Relaxed crystal structures

MnTa2Te6 (C2/m), relaxed in r2SCAN+rVV10:
{"group": "C2/m", "cell": {"a": 14.66, "b": 3.688, "c": 9.359, "beta": 107.01}, "sites": [["Mn", "2a", 0, 0, 0], ["Ta", "4i", 0.311, 0, 0.6303], ["Te", "4i", 0.0364, 0, 0.302], ["Te", "4i", 0.3247, 0, 0.3421], ["Te", "4i", 0.36, 0, 0.9525]]}
